Relaxed surfaces of Sc3Au2In3 (P-62m)

Miller indices refer to the conventional cell with roughly a = 7.6 Å, c = 3.4 Å. A slab's termination, or an adsorbate's site, needn't be the most stable one. Unless it was free, the lattice is the bulk crystal's, which may come from another functional.

A (10-10) slab with O added as an adsorbate (Au16In24OSc24), relaxed in RPBE with the first 48 atoms held:
65
Lattice="6.8908 0 0 0 15.4404 0 0 0 28.2718" pbc="T T F"
In 1.723 5.778 6.147
In 5.168 5.778 6.147
Sc 0 3.2 6.523
Sc 3.445 3.2 6.523
In 1.723 0.76 7.61
In 5.168 0.76 7.61
In 1.723 8.624 7.669
In 5.168 8.624 7.669
Au 1.723 11.555 8.155
Au 5.168 11.555 8.155
Au 1.723 3.87 8.586
Au 5.168 3.87 8.586
Sc 0 6.226 8.97
Sc 3.445 6.226 8.97
Sc 0 13.76 8.963
Sc 3.445 13.76 8.963
Sc 0 10.112 9.979
Sc 3.445 10.112 9.979
Sc 0 2.253 10.231
Sc 3.445 2.253 10.231
Au 1.723 7.816 10.635
Au 5.168 7.816 10.635
Au 1.723 15.405 10.608
Au 5.168 15.405 10.608
In 1.723 4.817 11.355
In 5.168 4.817 11.355
In 1.723 12.492 11.359
In 5.168 12.492 11.359
In 1.723 2.053 12.886
In 5.168 2.053 12.886
Sc 0 7.076 12.886
Sc 3.445 7.076 12.886
In 1.723 9.788 12.886
In 5.168 9.788 12.886
Sc 0 14.789 12.886
Sc 3.445 14.789 12.886
In 1.723 4.817 14.417
In 5.168 4.817 14.417
In 1.723 12.492 14.413
In 5.168 12.492 14.413
Au 1.723 7.816 15.137
Au 5.168 7.816 15.137
Au 1.723 15.405 15.164
Au 5.168 15.405 15.164
Sc 0 2.253 15.541
Sc 3.445 2.253 15.541
Sc 0 10.112 15.792
Sc 3.445 10.112 15.792
Sc 3.455 6.145 16.781
Sc 6.881 6.145 16.781
Sc 3.452 13.738 16.806
Sc 6.884 13.738 16.806
Au 1.723 3.841 17.258
Au 5.168 3.823 17.268
Au 5.168 11.528 17.622
Au 1.723 11.574 17.593
In 1.723 0.711 17.997
In 1.723 8.669 18.036
In 5.168 8.582 18.107
In 5.168 0.809 18.155
Sc 0.147 3.14 19.521
Sc 3.298 3.14 19.521
In 5.168 5.734 19.603
In 1.723 6.015 19.562
O 1.723 2.827 20.541

A (10-10) slab with OH added as an adsorbate (Au16HIn24OSc24), relaxed in RPBE with the first 48 atoms held:
66
Lattice="6.8908 0 0 0 15.4404 0 0 0 28.2718" pbc="T T F"
In 1.723 5.778 6.147
In 5.168 5.778 6.147
Sc 0 3.2 6.523
Sc 3.445 3.2 6.523
In 1.723 0.76 7.61
In 5.168 0.76 7.61
In 1.723 8.624 7.669
In 5.168 8.624 7.669
Au 1.723 11.555 8.155
Au 5.168 11.555 8.155
Au 1.723 3.87 8.586
Au 5.168 3.87 8.586
Sc 0 6.226 8.97
Sc 3.445 6.226 8.97
Sc 0 13.76 8.963
Sc 3.445 13.76 8.963
Sc 0 10.112 9.979
Sc 3.445 10.112 9.979
Sc 0 2.253 10.231
Sc 3.445 2.253 10.231
Au 1.723 7.816 10.635
Au 5.168 7.816 10.635
Au 1.723 15.405 10.608
Au 5.168 15.405 10.608
In 1.723 4.817 11.355
In 5.168 4.817 11.355
In 1.723 12.492 11.359
In 5.168 12.492 11.359
In 1.723 2.053 12.886
In 5.168 2.053 12.886
Sc 0 7.076 12.886
Sc 3.445 7.076 12.886
In 1.723 9.788 12.886
In 5.168 9.788 12.886
Sc 0 14.789 12.886
Sc 3.445 14.789 12.886
In 1.723 4.817 14.417
In 5.168 4.817 14.417
In 1.723 12.492 14.413
In 5.168 12.492 14.413
Au 1.723 7.816 15.137
Au 5.168 7.816 15.137
Au 1.723 15.405 15.164
Au 5.168 15.405 15.164
Sc 0 2.253 15.541
Sc 3.445 2.253 15.541
Sc 0 10.112 15.792
Sc 3.445 10.112 15.792
Sc 3.452 6.15 16.777
Sc 6.885 6.15 16.777
Sc 3.452 13.736 16.8
Sc 6.885 13.736 16.8
Au 1.723 3.846 17.27
Au 5.168 3.819 17.26
Au 5.168 11.529 17.619
Au 1.723 11.571 17.598
In 1.723 0.716 18.009
In 1.723 8.66 18.039
In 5.168 8.582 18.108
In 5.168 0.77 18.169
Sc 0.08 3.112 19.441
Sc 3.365 3.112 19.441
In 1.723 6.001 19.549
In 5.168 5.695 19.639
O 1.723 2.845 20.763
H 1.723 3.389 21.571
